Relaxed structures: P4/mbm Mo3B2(100) on R-3m Ba3As2O8(01-12)

5 cells of Mo3B2(100) on 2 of Ba3As2O8(01-12), with [010] along [2-1-10]; the film is strained by −0.6% and −4.3% in the plane and +1.7% along its normal. The learned potential PET-MAD placed the film on the substrate, for up to three pairs of terminations. DFT then relaxed up to 6 Å on each side of the interface, with the rest of the substrate held and the rest of the film rigid, and the same atoms of each slab alone.

The interface (16 As, 40 B, 24 Ba, 60 Mo and 64 O atoms), relaxed in r2SCAN+rVV10:
204
Lattice="5.7519 0 0 0 15.6183 0 0 0 44.8" pbc="T T F"
O 5.748 6.041 6.967
O 5.748 13.851 6.967
Ba 2.874 5.348 7.486
Ba 2.874 13.157 7.486
O 5.743 1.013 7.749
O 5.743 8.822 7.749
As 5.748 7.21 8.185
As 5.748 15.02 8.185
O 1.447 3.78 9.049
O 4.304 3.78 9.05
O 1.447 11.589 9.049
O 4.304 11.589 9.05
Ba 2.877 1.481 9.207
O 1.406 6.942 9.162
O 4.342 6.939 9.167
Ba 2.877 9.29 9.207
O 4.342 14.748 9.167
O 1.406 14.751 9.162
As 0 3.589 9.918
As 0 11.398 9.918
O 0.002 2.083 10.693
O 0.002 9.892 10.693
Ba 2.877 5.319 11.033
Ba 2.877 13.129 11.033
O 5.75 4.791 11.136
O 5.75 12.6 11.136
O 2.876 0.257 11.582
O 2.876 8.066 11.582
Ba 0.001 7.519 11.715
Ba 0.001 15.328 11.715
O 2.877 2.972 12.073
O 2.877 10.781 12.073
As 2.876 1.452 12.794
As 2.876 9.261 12.794
O 1.488 5.877 13.499
O 4.264 5.877 13.499
O 1.488 13.686 13.499
O 4.264 13.686 13.499
Ba 0 3.573 13.632
Ba 0 11.382 13.632
O 1.488 1.268 13.766
O 4.264 1.268 13.766
O 1.488 9.078 13.766
O 4.264 9.078 13.766
As 2.876 5.693 14.471
As 2.876 13.502 14.471
O 2.876 4.159 15.191
O 2.876 11.969 15.191
Ba 0 7.438 15.485
Ba 0 15.247 15.485
O 2.876 6.899 15.675
O 2.876 14.708 15.675
O 0 2.364 16.098
O 0 10.173 16.098
Ba 2.876 1.825 16.288
Ba 2.876 9.634 16.288
O 0 5.104 16.582
O 0 12.913 16.582
As 0 3.571 17.302
As 0 11.38 17.302
O 1.388 0.186 18.007
O 4.364 0.186 18.007
O 1.388 7.995 18.007
O 4.364 7.995 18.007
Ba 2.876 5.691 18.141
Ba 2.876 13.5 18.141
O 1.388 3.387 18.274
O 4.364 3.387 18.274
O 1.388 11.196 18.274
O 4.364 11.196 18.274
As 0 0.002 18.979
As 0 7.811 18.979
O 0.01 6.272 19.664
O 0.005 14.095 19.681
Ba 2.88 1.742 19.985
Ba 2.875 9.543 20.014
O 5.748 1.198 20.183
O 5.748 8.975 20.217
O 2.887 12.281 20.576
O 2.888 4.541 20.671
Ba 0.012 3.958 20.817
Ba 5.746 11.763 20.752
O 2.885 15.03 21.069
O 2.917 7.28 21.294
As 2.879 13.494 21.777
As 2.903 5.706 21.921
O 1.512 2.126 22.484
O 1.476 10.146 22.481
O 4.272 2.108 22.582
O 4.266 10.131 22.619
O 1.426 13.305 22.611
O 4.32 13.301 22.63
Ba 0.013 15.512 22.596
Ba 0.011 7.807 22.732
O 1.468 5.51 22.798
O 4.342 5.481 22.787
As 2.859 1.891 23.476
As 2.825 10.151 23.494
O 2.771 0.366 24.244
O 2.717 8.743 24.444
Ba 5.746 11.934 24.389
Ba 0.07 3.966 24.49
O 2.76 11.562 24.463
O 2.815 3.196 24.576
Mo 2.904 15.487 26.377
Mo 2.912 8.953 26.501
Mo 2.912 12.022 26.492
Mo 2.922 2.89 26.573
Mo 2.937 5.969 26.575
B 0.828 15.307 27.209
B 0.802 2.812 27.315
B 0.813 5.922 27.265
B 0.813 9.058 27.293
B 0.802 12.184 27.287
Mo 4.797 1.258 27.624
Mo 4.781 13.754 27.57
Mo 4.796 4.382 27.721
Mo 4.816 7.505 27.66
Mo 4.794 10.593 27.656
Mo 2.009 13.752 28.437
Mo 2.003 1.229 28.484
Mo 1.997 4.372 28.521
Mo 2.001 7.495 28.508
Mo 2.005 10.626 28.497
B 3.639 15.292 28.828
B 3.633 2.792 28.91
B 3.635 5.944 28.903
B 3.634 9.057 28.892
B 3.641 12.203 28.855
Mo 0.113 12.198 29.527
Mo 0.112 15.294 29.505
Mo 0.117 2.798 29.563
Mo 0.115 5.944 29.569
Mo 0.115 9.058 29.561
B 2.336 12.194 30.241
B 2.336 15.295 30.231
B 2.337 2.8 30.269
B 2.342 5.936 30.272
B 2.337 9.063 30.267
Mo 3.976 1.232 30.62
Mo 3.975 4.366 30.647
Mo 3.977 7.501 30.643
Mo 3.975 10.636 30.623
Mo 3.975 13.746 30.609
Mo 1.094 1.239 31.542
Mo 1.091 10.628 31.546
Mo 1.096 13.747 31.528
Mo 1.087 4.374 31.555
Mo 1.093 7.497 31.558
B 5.206 2.803 31.938
B 5.204 5.935 31.944
B 5.206 9.064 31.936
B 5.205 12.189 31.93
B 5.206 15.299 31.924
Mo 2.976 2.811 32.615
Mo 2.976 5.935 32.615
Mo 2.976 9.059 32.615
Mo 2.976 12.182 32.615
Mo 2.976 15.306 32.615
B 0.752 2.811 33.297
B 0.752 5.935 33.297
B 0.752 9.058 33.297
B 0.752 12.182 33.297
B 0.752 15.306 33.297
Mo 4.847 1.249 33.65
Mo 4.847 4.373 33.65
Mo 4.847 7.497 33.65
Mo 4.847 10.62 33.65
Mo 4.847 13.744 33.65
Mo 2.002 1.249 34.575
Mo 2.002 4.373 34.575
Mo 2.002 7.497 34.575
Mo 2.002 10.62 34.575
Mo 2.002 13.744 34.575
B 3.651 2.811 35.056
B 3.651 5.934 35.056
B 3.651 9.058 35.056
B 3.651 12.182 35.056
B 3.651 15.305 35.056
Mo 0.118 2.809 35.637
Mo 0.118 5.933 35.637
Mo 0.118 9.057 35.637
Mo 0.118 12.18 35.637
Mo 0.118 15.304 35.637
B 2.327 2.809 36.352
B 2.327 5.932 36.352
B 2.327 9.056 36.352
B 2.327 12.18 36.352
B 2.327 15.303 36.352
Mo 3.938 1.249 36.802
Mo 3.938 4.373 36.802
Mo 3.938 7.496 36.802
Mo 3.938 10.62 36.802
Mo 3.938 13.744 36.802
Mo 1.069 1.247 37.522
Mo 1.069 4.371 37.522
Mo 1.069 7.495 37.522
Mo 1.069 10.618 37.522
Mo 1.069 13.742 37.522
B 5.281 2.811 37.814
B 5.281 5.935 37.814
B 5.281 9.059 37.814
B 5.281 12.182 37.814
B 5.281 15.306 37.814

The strained slab of P4/mbm Mo3B2(100) alone (40 B and 60 Mo atoms), relaxed in r2SCAN+rVV10:
100
Lattice="5.7519 0 0 0 15.6183 0 0 0 25.6" pbc="T T F"
Mo 2.893 0.311 7.148
Mo 2.893 3.442 7.148
Mo 2.893 6.561 7.149
Mo 2.894 9.685 7.149
Mo 2.893 12.811 7.149
B 0.809 0.313 7.904
B 0.809 3.438 7.904
B 0.809 6.561 7.904
B 0.809 9.684 7.904
B 0.809 12.808 7.904
Mo 4.832 1.876 8.235
Mo 4.832 5 8.236
Mo 4.832 8.123 8.236
Mo 4.832 11.246 8.236
Mo 4.832 14.37 8.236
Mo 2.017 1.876 9.091
Mo 2.017 4.999 9.091
Mo 2.017 8.123 9.091
Mo 2.017 11.246 9.091
Mo 2.017 14.37 9.091
B 3.656 0.314 9.458
B 3.656 3.437 9.458
B 3.656 6.561 9.458
B 3.656 9.685 9.459
B 3.656 12.808 9.458
Mo 0.122 0.314 10.157
Mo 0.122 3.437 10.157
Mo 0.122 6.561 10.157
Mo 0.122 9.685 10.157
Mo 0.122 12.808 10.157
B 2.346 0.314 10.855
B 2.346 3.437 10.855
B 2.346 6.561 10.855
B 2.346 9.685 10.855
B 2.346 12.808 10.855
Mo 3.985 1.876 11.222
Mo 3.985 4.999 11.222
Mo 3.985 8.123 11.222
Mo 3.985 11.247 11.222
Mo 3.985 14.37 11.222
Mo 1.111 1.876 12.15
Mo 1.112 5 12.149
Mo 1.112 8.123 12.15
Mo 1.112 11.247 12.15
Mo 1.112 14.371 12.149
B 5.216 0.314 12.534
B 5.216 3.438 12.534
B 5.216 6.561 12.534
B 5.216 9.685 12.534
B 5.216 12.809 12.534
Mo 2.99 0.314 13.216
Mo 2.99 3.438 13.216
Mo 2.99 6.561 13.216
Mo 2.99 9.685 13.216
Mo 2.99 12.809 13.216
B 0.767 0.314 13.899
B 0.767 3.438 13.899
B 0.767 6.561 13.899
B 0.767 9.685 13.899
B 0.767 12.809 13.899
Mo 4.861 1.876 14.251
Mo 4.861 5 14.251
Mo 4.861 8.123 14.251
Mo 4.861 11.247 14.251
Mo 4.861 14.37 14.251
Mo 2.017 1.876 15.177
Mo 2.017 5 15.177
Mo 2.017 8.123 15.177
Mo 2.017 11.247 15.177
Mo 2.017 14.37 15.177
B 3.665 0.314 15.658
B 3.665 3.437 15.658
B 3.665 6.561 15.658
B 3.665 9.685 15.658
B 3.665 12.808 15.658
Mo 0.132 0.312 16.239
Mo 0.132 3.436 16.239
Mo 0.132 6.559 16.239
Mo 0.132 9.683 16.239
Mo 0.132 12.807 16.239
B 2.341 0.311 16.953
B 2.341 3.435 16.953
B 2.341 6.559 16.953
B 2.341 9.682 16.953
B 2.341 12.806 16.953
Mo 3.952 1.876 17.404
Mo 3.952 4.999 17.404
Mo 3.952 8.123 17.404
Mo 3.952 11.246 17.404
Mo 3.952 14.37 17.404
Mo 1.084 1.874 18.124
Mo 1.084 4.997 18.124
Mo 1.084 8.121 18.124
Mo 1.084 11.245 18.124
Mo 1.084 14.368 18.124
B 5.295 0.314 18.416
B 5.295 3.438 18.416
B 5.295 6.561 18.416
B 5.295 9.685 18.416
B 5.295 12.809 18.416

The interface (16 As, 40 B, 24 Ba, 60 Mo and 64 O atoms), relaxed in r2SCAN+rVV10:
204
Lattice="5.7519 0 0 0 15.6183 0 0 0 44.8" pbc="T T F"
O 5.748 6.041 7.074
O 5.748 13.851 7.074
Ba 2.874 5.348 7.592
Ba 2.874 13.157 7.592
O 5.743 1.013 7.856
O 5.743 8.822 7.856
As 5.748 7.21 8.292
As 5.748 15.02 8.292
O 1.447 3.78 9.156
O 4.304 3.78 9.157
O 1.447 11.589 9.156
O 4.304 11.589 9.157
Ba 2.877 1.481 9.314
O 1.406 6.942 9.269
O 4.342 6.939 9.273
Ba 2.877 9.29 9.314
O 4.342 14.748 9.273
O 1.406 14.751 9.269
As 0 3.589 10.025
As 0 11.398 10.025
O 0.002 2.083 10.8
O 0.002 9.892 10.8
Ba 2.877 5.319 11.139
Ba 2.877 13.129 11.139
O 5.75 4.791 11.243
O 5.75 12.6 11.243
O 2.876 0.257 11.689
O 2.876 8.066 11.689
Ba 0.001 7.519 11.821
Ba 0.001 15.328 11.821
O 2.877 2.972 12.18
O 2.877 10.781 12.18
As 2.876 1.452 12.901
As 2.876 9.261 12.901
O 1.488 5.877 13.606
O 4.264 5.877 13.606
O 1.488 13.686 13.606
O 4.264 13.686 13.606
Ba 0 3.573 13.739
Ba 0 11.382 13.739
O 1.488 1.268 13.873
O 4.264 1.268 13.873
O 1.488 9.078 13.873
O 4.264 9.078 13.873
As 2.876 5.693 14.578
As 2.876 13.502 14.578
O 2.876 4.159 15.298
O 2.876 11.969 15.298
Ba 0 7.438 15.592
Ba 0 15.247 15.592
O 2.876 6.899 15.782
O 2.876 14.708 15.782
O 0 2.364 16.205
O 0 10.173 16.205
Ba 2.876 1.825 16.395
Ba 2.876 9.634 16.395
O 0 5.104 16.689
O 0 12.913 16.689
As 0 3.571 17.409
As 0 11.38 17.409
O 1.388 0.186 18.114
O 4.364 0.186 18.114
O 1.388 7.995 18.114
O 4.364 7.995 18.114
Ba 2.876 5.691 18.248
Ba 2.876 13.5 18.248
O 1.388 3.387 18.381
O 4.364 3.387 18.381
O 1.388 11.196 18.381
O 4.364 11.196 18.381
As 0 0.002 19.086
As 0 7.811 19.086
O 5.748 6.26 19.744
O 0.004 14.104 19.807
Ba 2.871 1.738 20.103
Ba 2.871 9.533 20.145
O 5.736 1.208 20.283
O 5.742 8.953 20.346
O 2.879 12.265 20.661
O 2.865 4.533 20.768
Ba 0.007 3.974 20.874
Ba 5.734 11.745 20.851
O 2.88 15.016 21.14
O 2.801 7.269 21.423
As 2.856 13.483 21.854
As 2.872 5.689 22.029
O 1.46 2.07 22.596
O 1.503 10.214 22.582
Ba 5.722 15.484 22.634
O 1.397 13.299 22.673
O 4.293 13.285 22.709
O 4.196 2.036 22.776
O 4.343 5.491 22.843
O 4.272 10.128 22.84
O 1.454 5.443 22.924
Ba 0.104 7.819 22.921
As 2.763 1.79 23.639
As 2.803 10.234 23.661
O 2.648 0.252 24.371
Ba 5.68 3.827 24.462
Ba 5.714 12.03 24.511
O 2.551 8.868 24.642
O 2.763 11.681 24.581
O 2.675 3.089 24.741
Mo 2.772 15.387 26.548
Mo 2.775 9.007 26.705
Mo 2.81 12.105 26.651
Mo 2.801 2.866 26.763
Mo 2.802 5.929 26.843
B 1.233 13.739 27.045
B 1.214 1.282 27.116
B 1.21 10.584 27.143
B 1.215 4.406 27.21
B 1.216 7.456 27.17
Mo 4.7 13.771 27.429
Mo 4.721 1.243 27.46
Mo 4.747 7.484 27.488
Mo 4.716 10.577 27.533
Mo 4.733 4.39 27.6
B 2.53 1.23 28.336
B 2.53 13.756 28.276
B 2.507 4.358 28.444
B 2.523 7.514 28.404
B 2.518 10.61 28.365
Mo 0.841 12.197 28.733
Mo 0.844 15.293 28.723
Mo 0.839 2.783 28.806
Mo 0.832 5.945 28.847
Mo 0.839 9.057 28.802
Mo 3.781 2.778 29.64
Mo 3.781 5.944 29.616
Mo 3.779 9.06 29.624
Mo 3.784 12.197 29.593
Mo 3.784 15.291 29.569
B 5.394 1.223 30.031
B 5.395 10.634 30.032
B 5.402 13.745 30.014
B 5.394 4.36 30.063
B 5.391 7.504 30.061
Mo 1.883 1.22 30.703
Mo 1.881 4.361 30.737
Mo 1.887 7.502 30.736
Mo 1.88 10.635 30.703
Mo 1.887 13.745 30.684
B 4.104 1.228 31.374
B 4.104 4.365 31.382
B 4.107 7.498 31.386
B 4.103 10.628 31.37
B 4.105 13.743 31.359
Mo 0.018 2.79 31.81
Mo 0.013 5.935 31.824
Mo 0.017 9.067 31.81
Mo 0.021 12.188 31.795
Mo 0.019 15.295 31.793
Mo 2.878 2.808 32.7
Mo 2.878 5.931 32.7
Mo 2.878 9.055 32.7
Mo 2.878 12.179 32.7
Mo 2.878 15.302 32.7
B 1.231 1.246 33.102
B 1.231 4.37 33.102
B 1.231 7.493 33.102
B 1.231 10.617 33.102
B 1.231 13.741 33.102
Mo 4.763 1.245 33.737
Mo 4.763 4.369 33.737
Mo 4.763 7.492 33.737
Mo 4.763 10.616 33.737
Mo 4.763 13.74 33.737
B 2.524 1.246 34.435
B 2.524 4.37 34.435
B 2.524 7.493 34.435
B 2.524 10.617 34.435
B 2.524 13.741 34.435
Mo 0.911 2.808 34.875
Mo 0.911 5.931 34.875
Mo 0.911 9.055 34.875
Mo 0.911 12.179 34.875
Mo 0.911 15.302 34.875
Mo 3.738 2.809 35.674
Mo 3.738 5.932 35.674
Mo 3.738 9.056 35.674
Mo 3.738 12.18 35.674
Mo 3.738 15.303 35.674
B 5.424 1.245 36.078
B 5.424 4.369 36.078
B 5.424 7.493 36.078
B 5.424 10.616 36.078
B 5.424 13.74 36.078
Mo 1.882 1.243 36.943
Mo 1.882 4.367 36.943
Mo 1.882 7.49 36.943
Mo 1.882 10.614 36.943
Mo 1.882 13.737 36.943
B 4.119 1.246 37.3
B 4.119 4.37 37.3
B 4.119 7.493 37.3
B 4.119 10.617 37.3
B 4.119 13.741 37.3
Mo 5.626 2.807 37.682
Mo 5.626 5.931 37.682
Mo 5.626 9.055 37.682
Mo 5.626 12.178 37.682
Mo 5.626 15.302 37.682

The strained slab of P4/mbm Mo3B2(100) alone (40 B and 60 Mo atoms), relaxed in r2SCAN+rVV10:
100
Lattice="5.7519 0 0 0 15.6183 0 0 0 24" pbc="T T F"
Mo 2.725 2.806 6.564
Mo 2.725 5.929 6.564
Mo 2.725 9.053 6.564
Mo 2.725 12.177 6.564
Mo 2.725 15.3 6.564
B 1.174 1.244 6.925
B 1.174 4.367 6.925
B 1.174 7.491 6.925
B 1.174 10.615 6.925
B 1.174 13.739 6.925
Mo 4.704 1.244 7.232
Mo 4.704 4.367 7.232
Mo 4.704 7.491 7.232
Mo 4.704 10.615 7.232
Mo 4.704 13.739 7.232
B 2.465 1.244 8.162
B 2.465 4.368 8.162
B 2.465 7.491 8.162
B 2.465 10.615 8.162
B 2.465 13.739 8.162
Mo 0.762 2.806 8.581
Mo 0.762 5.929 8.581
Mo 0.762 9.053 8.581
Mo 0.762 12.177 8.581
Mo 0.762 15.3 8.581
Mo 3.727 2.806 9.342
Mo 3.727 5.929 9.342
Mo 3.727 9.053 9.342
Mo 3.727 12.177 9.342
Mo 3.727 15.3 9.342
B 5.327 1.244 9.815
B 5.327 4.368 9.815
B 5.327 7.491 9.815
B 5.327 10.615 9.815
B 5.327 13.739 9.815
Mo 1.817 1.244 10.479
Mo 1.817 4.367 10.479
Mo 1.817 7.491 10.479
Mo 1.817 10.615 10.479
Mo 1.817 13.739 10.479
B 4.034 1.244 11.137
B 4.034 4.368 11.137
B 4.034 7.491 11.137
B 4.034 10.615 11.137
B 4.034 13.739 11.137
Mo 5.691 2.806 11.576
Mo 5.691 5.929 11.576
Mo 5.691 9.053 11.576
Mo 5.691 12.177 11.576
Mo 5.691 15.301 11.576
Mo 2.804 2.806 12.465
Mo 2.804 5.929 12.465
Mo 2.804 9.053 12.465
Mo 2.804 12.177 12.465
Mo 2.804 15.301 12.465
B 1.157 1.244 12.867
B 1.157 4.368 12.867
B 1.157 7.491 12.867
B 1.157 10.615 12.867
B 1.157 13.739 12.867
Mo 4.689 1.243 13.502
Mo 4.689 4.367 13.502
Mo 4.689 7.491 13.502
Mo 4.689 10.614 13.502
Mo 4.689 13.738 13.502
B 2.451 1.244 14.2
B 2.451 4.368 14.2
B 2.451 7.491 14.2
B 2.451 10.615 14.2
B 2.451 13.739 14.2
Mo 0.838 2.806 14.64
Mo 0.838 5.93 14.64
Mo 0.838 9.053 14.64
Mo 0.838 12.177 14.64
Mo 0.838 15.301 14.64
Mo 3.664 2.807 15.439
Mo 3.664 5.931 15.439
Mo 3.664 9.054 15.439
Mo 3.664 12.178 15.439
Mo 3.664 15.302 15.439
B 5.351 1.244 15.843
B 5.351 4.367 15.843
B 5.351 7.491 15.843
B 5.351 10.615 15.843
B 5.351 13.738 15.843
Mo 1.808 1.241 16.707
Mo 1.808 4.365 16.707
Mo 1.808 7.488 16.707
Mo 1.808 10.612 16.707
Mo 1.808 13.736 16.707
B 4.046 1.244 17.065
B 4.046 4.368 17.065
B 4.046 7.492 17.065
B 4.046 10.615 17.065
B 4.046 13.739 17.065
Mo 5.553 2.805 17.447
Mo 5.553 5.929 17.447
Mo 5.553 9.053 17.447
Mo 5.553 12.177 17.447
Mo 5.553 15.3 17.447

The interface (16 As, 40 B, 24 Ba, 60 Mo and 64 O atoms), relaxed in r2SCAN+rVV10:
204
Lattice="5.7519 0 0 0 15.6183 0 0 0 44.8" pbc="T T F"
O 5.748 6.041 6.983
O 5.748 13.851 6.983
Ba 2.874 5.348 7.502
Ba 2.874 13.157 7.502
O 5.743 1.013 7.764
O 5.743 8.822 7.764
As 5.748 7.21 8.201
As 5.748 15.02 8.201
O 1.447 3.78 9.065
O 4.304 3.78 9.066
O 1.447 11.589 9.065
O 4.304 11.589 9.066
Ba 2.877 1.481 9.223
O 1.406 6.942 9.178
O 4.342 6.939 9.182
Ba 2.877 9.29 9.223
O 4.342 14.748 9.182
O 1.406 14.751 9.178
As 0 3.589 9.934
As 0 11.398 9.934
O 0.002 2.083 10.709
O 0.002 9.892 10.709
Ba 2.877 5.319 11.048
Ba 2.877 13.129 11.048
O 5.75 4.791 11.152
O 5.75 12.6 11.152
O 2.876 0.257 11.598
O 2.876 8.066 11.598
Ba 0.001 7.519 11.73
Ba 0.001 15.328 11.73
O 2.877 2.972 12.088
O 2.877 10.781 12.088
As 2.876 1.452 12.81
As 2.876 9.261 12.81
O 1.488 5.877 13.515
O 4.264 5.877 13.515
O 1.488 13.686 13.515
O 4.264 13.686 13.515
Ba 0 3.573 13.648
Ba 0 11.382 13.648
O 1.488 1.268 13.782
O 4.264 1.268 13.782
O 1.488 9.078 13.782
O 4.264 9.078 13.782
As 2.876 5.693 14.486
As 2.876 13.502 14.486
O 2.876 4.159 15.207
O 2.876 11.969 15.207
Ba 0 7.438 15.501
Ba 0 15.247 15.501
O 2.876 6.899 15.691
O 2.876 14.708 15.691
O 0 2.364 16.114
O 0 10.173 16.114
Ba 2.876 1.825 16.304
Ba 2.876 9.634 16.304
O 0 5.104 16.598
O 0 12.913 16.598
As 0 3.571 17.318
As 0 11.38 17.318
O 1.388 0.186 18.023
O 4.364 0.186 18.023
O 1.388 7.995 18.023
O 4.364 7.995 18.023
Ba 2.876 5.691 18.157
Ba 2.876 13.5 18.157
O 1.388 3.387 18.29
O 4.364 3.387 18.29
O 1.388 11.196 18.29
O 4.364 11.196 18.29
As 0 0.002 18.995
As 0 7.811 18.995
O 0.005 6.252 19.635
O 0.012 14.095 19.7
Ba 2.878 1.728 20.047
Ba 2.876 9.521 20.086
O 5.739 1.199 20.205
O 5.746 8.945 20.265
O 2.899 12.235 20.558
Ba 0.027 3.98 20.745
O 2.908 4.499 20.655
Ba 0.002 11.732 20.74
O 2.906 14.991 21.014
O 2.853 7.243 21.267
As 2.876 13.464 21.736
As 2.91 5.676 21.895
O 1.51 2.036 22.549
O 1.418 13.29 22.549
O 1.517 10.178 22.552
O 4.305 13.267 22.599
Ba 5.745 15.472 22.579
O 4.367 5.48 22.73
O 4.216 1.993 22.806
O 1.483 5.446 22.77
Ba 0.113 7.803 22.894
O 4.255 10.045 22.868
As 2.771 1.747 23.652
As 2.781 10.188 23.686
Ba 0.037 3.803 24.259
Ba 5.743 11.963 24.308
O 2.591 0.215 24.379
O 2.708 11.64 24.589
O 2.441 8.857 24.692
O 2.613 3.005 24.786
B 4.656 1.224 26.531
B 4.649 7.405 26.526
B 4.514 13.709 26.535
B 4.604 10.492 26.625
Mo 3.076 15.363 26.568
B 4.613 4.339 26.696
Mo 3.084 8.935 26.719
Mo 2.992 12.029 26.72
Mo 3.06 2.801 26.812
Mo 3.048 5.866 26.897
Mo 0.226 5.881 27.611
Mo 0.159 8.976 27.633
Mo 0.155 15.215 27.581
Mo 0.172 2.739 27.698
Mo 0.183 12.114 27.675
B 1.82 1.178 27.975
B 1.815 4.292 28.047
B 1.824 7.451 28.018
B 1.811 10.529 28.002
B 1.818 13.682 27.955
Mo 4.016 1.143 28.706
Mo 4.035 7.41 28.731
Mo 4.006 10.549 28.747
Mo 4.001 13.687 28.707
Mo 4.018 4.333 28.799
B 0.512 1.155 29.347
B 0.503 13.682 29.338
B 0.52 4.317 29.38
B 0.519 7.423 29.362
B 0.51 10.548 29.359
Mo 2.147 15.226 29.746
Mo 2.155 2.724 29.801
Mo 2.147 5.872 29.828
Mo 2.151 8.986 29.78
Mo 2.148 12.118 29.781
Mo 5.055 2.73 30.707
Mo 5.043 5.872 30.736
Mo 5.057 8.985 30.709
Mo 5.04 12.121 30.698
Mo 5.051 15.228 30.694
B 3.392 1.169 31.073
B 3.389 4.296 31.107
B 3.392 7.43 31.09
B 3.389 10.554 31.087
B 3.386 13.675 31.074
Mo 1.159 1.178 31.776
Mo 1.159 4.302 31.776
Mo 1.159 7.425 31.776
Mo 1.159 10.549 31.776
Mo 1.159 13.672 31.776
B 4.689 1.177 32.456
B 4.689 4.3 32.456
B 4.689 7.424 32.456
B 4.689 10.548 32.456
B 4.689 13.671 32.456
Mo 3.042 2.74 32.827
Mo 3.042 5.863 32.827
Mo 3.042 8.987 32.827
Mo 3.042 12.111 32.827
Mo 3.042 15.234 32.827
Mo 0.166 2.739 33.75
Mo 0.166 5.862 33.75
Mo 0.166 8.986 33.75
Mo 0.166 12.11 33.75
Mo 0.166 15.233 33.75
B 1.805 1.177 34.131
B 1.805 4.301 34.131
B 1.805 7.424 34.131
B 1.805 10.548 34.131
B 1.805 13.671 34.131
Mo 4.034 1.178 34.814
Mo 4.034 4.301 34.814
Mo 4.034 7.425 34.814
Mo 4.034 10.549 34.814
Mo 4.034 13.672 34.814
B 0.463 1.175 35.536
B 0.463 4.298 35.536
B 0.463 7.422 35.536
B 0.463 10.546 35.536
B 0.463 13.669 35.536
Mo 2.112 2.737 35.901
Mo 2.112 5.861 35.901
Mo 2.112 8.984 35.901
Mo 2.112 12.108 35.901
Mo 2.112 15.232 35.901
Mo 5.02 2.738 36.761
Mo 5.02 5.861 36.761
Mo 5.02 8.985 36.761
Mo 5.02 12.109 36.761
Mo 5.02 15.232 36.761
B 3.353 1.173 37.098
B 3.353 4.297 37.098
B 3.353 7.421 37.098
B 3.353 10.544 37.098
B 3.353 13.668 37.098
Mo 1.278 1.183 37.805
Mo 1.278 4.307 37.805
Mo 1.278 7.43 37.805
Mo 1.278 10.554 37.805
Mo 1.278 13.678 37.805

The strained slab of P4/mbm Mo3B2(100) alone (40 B and 60 Mo atoms), relaxed in r2SCAN+rVV10:
100
Lattice="5.7519 0 0 0 15.6183 0 0 0 25.6" pbc="T T F"
B 4.626 1.182 7.138
B 4.626 4.305 7.138
B 4.626 7.429 7.138
B 4.626 10.553 7.138
B 4.626 13.676 7.138
Mo 3.08 2.744 7.479
Mo 3.08 5.867 7.479
Mo 3.08 8.991 7.479
Mo 3.08 12.114 7.479
Mo 3.08 15.238 7.479
Mo 0.189 2.743 8.209
Mo 0.189 5.867 8.209
Mo 0.189 8.991 8.209
Mo 0.189 12.114 8.209
Mo 0.189 15.238 8.209
B 1.806 1.182 8.619
B 1.806 4.305 8.619
B 1.806 7.429 8.619
B 1.806 10.553 8.619
B 1.806 13.676 8.619
Mo 4.029 1.182 9.342
Mo 4.029 4.306 9.342
Mo 4.029 7.429 9.342
Mo 4.029 10.553 9.342
Mo 4.029 13.677 9.342
B 0.522 1.182 9.952
B 0.522 4.305 9.952
B 0.522 7.429 9.952
B 0.522 10.553 9.952
B 0.522 13.676 9.952
Mo 2.159 2.744 10.423
Mo 2.159 5.867 10.423
Mo 2.159 8.991 10.423
Mo 2.159 12.115 10.423
Mo 2.159 15.238 10.422
Mo 5.064 2.743 11.326
Mo 5.064 5.867 11.326
Mo 5.064 8.991 11.326
Mo 5.064 12.114 11.326
Mo 5.065 15.238 11.326
B 3.401 1.182 11.7
B 3.401 4.305 11.7
B 3.401 7.429 11.7
B 3.401 10.553 11.7
B 3.401 13.676 11.7
Mo 1.168 1.182 12.388
Mo 1.168 4.306 12.388
Mo 1.168 7.429 12.388
Mo 1.168 10.553 12.388
Mo 1.168 13.677 12.388
B 4.697 1.181 13.068
B 4.697 4.305 13.068
B 4.697 7.428 13.068
B 4.697 10.552 13.068
B 4.697 13.675 13.068
Mo 3.05 2.744 13.439
Mo 3.05 5.867 13.439
Mo 3.05 8.991 13.439
Mo 3.05 12.115 13.439
Mo 3.05 15.239 13.439
Mo 0.175 2.743 14.362
Mo 0.175 5.867 14.362
Mo 0.175 8.991 14.362
Mo 0.175 12.114 14.362
Mo 0.175 15.238 14.362
B 1.814 1.181 14.742
B 1.814 4.305 14.742
B 1.814 7.428 14.742
B 1.814 10.552 14.742
B 1.814 13.676 14.742
Mo 4.042 1.182 15.425
Mo 4.042 4.306 15.425
Mo 4.042 7.429 15.425
Mo 4.042 10.553 15.425
Mo 4.042 13.677 15.425
B 0.472 1.179 16.148
B 0.472 4.303 16.148
B 0.472 7.426 16.148
B 0.472 10.55 16.148
B 0.472 13.674 16.148
Mo 2.121 2.741 16.513
Mo 2.121 5.865 16.513
Mo 2.121 8.989 16.513
Mo 2.121 12.112 16.513
Mo 2.121 15.236 16.513
Mo 5.029 2.742 17.373
Mo 5.029 5.866 17.373
Mo 5.029 8.989 17.373
Mo 5.029 12.113 17.373
Mo 5.029 15.237 17.373
B 3.362 1.178 17.71
B 3.362 4.301 17.71
B 3.362 7.425 17.71
B 3.362 10.549 17.71
B 3.362 13.672 17.71
Mo 1.287 1.187 18.417
Mo 1.287 4.311 18.417
Mo 1.287 7.435 18.417
Mo 1.287 10.558 18.417
Mo 1.287 13.682 18.417
